Relaxed surfaces of CdPbTeO6 (P312)

Miller indices refer to the conventional cell with roughly a = 5.4 Å, c = 4.7 Å. A slab's termination, or an adsorbate's site, needn't be the most stable one. Unless it was free, the lattice is the bulk crystal's, which may come from another functional.

A (0001) slab (6 Cd, 36 O, 6 Pb and 6 Te atoms), relaxed in r2SCAN+rVV10:
54
Lattice="5.407 0 0 0 9.3652 0 0 0 28.5814" pbc="T T F"
Cd 0.027 9.339 8.184
O 2.131 0.092 8.346
O 4.264 1.727 8.338
O 1.795 2.805 8.378
O 4.443 7.497 8.412
O 4.665 4.849 8.489
O 1.522 6.425 8.455
Te 2.702 1.581 9.495
Pb 0.028 3.181 9.481
Te 5.398 6.222 9.558
Pb 2.674 7.74 9.619
O 3.55 0.151 10.523
O 1.046 1.491 10.522
O 3.558 2.903 10.607
O 0.743 7.724 10.602
O 0.794 4.851 10.684
O 3.822 6.302 10.713
Cd 2.724 4.659 11.9
Cd 5.389 0.023 11.983
O 1.965 0.142 13.183
O 4.299 1.629 13.182
O 1.844 2.908 13.164
O 4.644 4.841 13.213
O 1.606 6.302 13.213
O 4.567 7.623 13.234
Te 2.7 1.566 14.279
Pb 0.002 3.127 14.274
Te 0.004 6.248 14.302
Pb 2.701 7.809 14.308
O 3.544 2.94 15.348
O 3.467 0.158 15.369
O 1.097 1.619 15.369
O 0.738 4.825 15.399
O 3.812 6.312 15.4
O 0.86 7.591 15.418
Cd 2.722 4.706 16.598
Cd 5.386 9.342 16.681
O 1.909 0.168 17.897
O 4.289 1.619 17.868
O 1.961 3.041 17.979
O 4.552 7.586 17.975
O 4.561 4.834 18.059
O 1.657 6.174 18.06
Te 2.712 1.539 19.024
Pb 0.03 3.058 18.962
Te 0.001 6.264 19.086
Pb 2.676 7.864 19.101
O 3.445 0.167 20.092
O 1.181 1.742 20.126
O 3.668 2.815 20.169
O 0.573 4.775 20.236
O 3.846 6.409 20.243
O 0.909 7.488 20.204
Cd 2.677 4.656 20.397

A (0001) slab (10 Cd, 60 O, 10 Pb and 10 Te atoms), relaxed in r2SCAN+rVV10 with the first 32 atoms held:
90
Lattice="5.407 0 0 0 9.3652 0 0 0 38.0224" pbc="T T F"
O 3.46 0.146 15.38
O 1.1 1.613 15.38
O 3.551 2.924 15.38
O 0.757 4.828 15.38
O 3.803 6.296 15.38
O 0.847 7.606 15.38
Cd 0 0 16.651
Cd 2.704 4.683 16.651
O 1.947 0.146 17.921
O 4.307 1.613 17.921
O 1.856 2.924 17.921
O 4.65 4.828 17.921
O 1.604 6.296 17.921
O 4.56 7.606 17.921
Te 2.704 1.561 19.011
Pb 0 3.122 19.011
Te 0 6.243 19.011
Pb 2.704 7.804 19.011
O 3.46 0.146 20.101
O 1.1 1.613 20.101
O 3.551 2.924 20.101
O 0.757 4.828 20.101
O 3.803 6.296 20.101
O 0.847 7.606 20.101
Cd 0 0 21.371
Cd 2.704 4.683 21.371
O 1.947 0.146 22.642
O 4.307 1.613 22.642
O 1.856 2.924 22.642
O 4.65 4.828 22.642
O 1.604 6.296 22.642
O 4.56 7.606 22.642
Cd 0.027 9.336 8.185
O 4.264 1.722 8.346
O 2.13 0.089 8.351
O 1.791 2.8 8.385
O 4.444 7.494 8.409
O 4.669 4.842 8.486
O 1.523 6.422 8.451
Te 2.701 1.578 9.502
Pb 0.025 3.178 9.49
Te 5.399 6.217 9.553
Pb 2.676 7.735 9.618
O 3.547 0.146 10.529
O 1.046 1.491 10.531
O 3.556 2.899 10.615
O 0.742 7.722 10.597
O 0.796 4.849 10.682
O 3.821 6.292 10.707
Cd 2.722 4.655 11.905
Cd 5.391 0.02 11.985
O 1.97 0.145 13.187
O 4.306 1.624 13.201
O 1.85 2.906 13.186
O 4.645 4.826 13.207
O 1.597 6.304 13.191
O 4.556 7.612 13.211
Te 2.704 1.56 14.293
Pb 0.003 3.127 14.291
Te 5.406 6.244 14.287
Pb 2.701 7.8 14.294
Te 2.704 1.562 23.735
Pb 0.003 3.117 23.728
Te 0 6.243 23.73
Pb 2.701 7.809 23.732
O 3.466 0.143 24.816
O 1.106 1.621 24.832
O 3.555 2.93 24.811
O 0.734 4.828 24.836
O 3.805 6.307 24.822
O 0.853 7.589 24.836
Cd 2.72 4.703 26.037
Cd 5.389 9.338 26.118
O 1.907 0.167 27.34
O 4.289 1.609 27.316
O 1.962 3.039 27.425
O 4.554 7.581 27.408
O 4.563 4.829 27.493
O 1.657 6.174 27.491
Pb 0.028 3.053 28.404
Te 2.711 1.534 28.47
Te 0.002 6.26 28.521
Pb 2.678 7.861 28.533
O 3.441 0.159 29.536
O 1.18 1.74 29.571
O 3.667 2.811 29.614
O 0.912 7.482 29.638
O 0.573 4.772 29.672
O 3.847 6.405 29.677
Cd 2.677 4.654 29.837
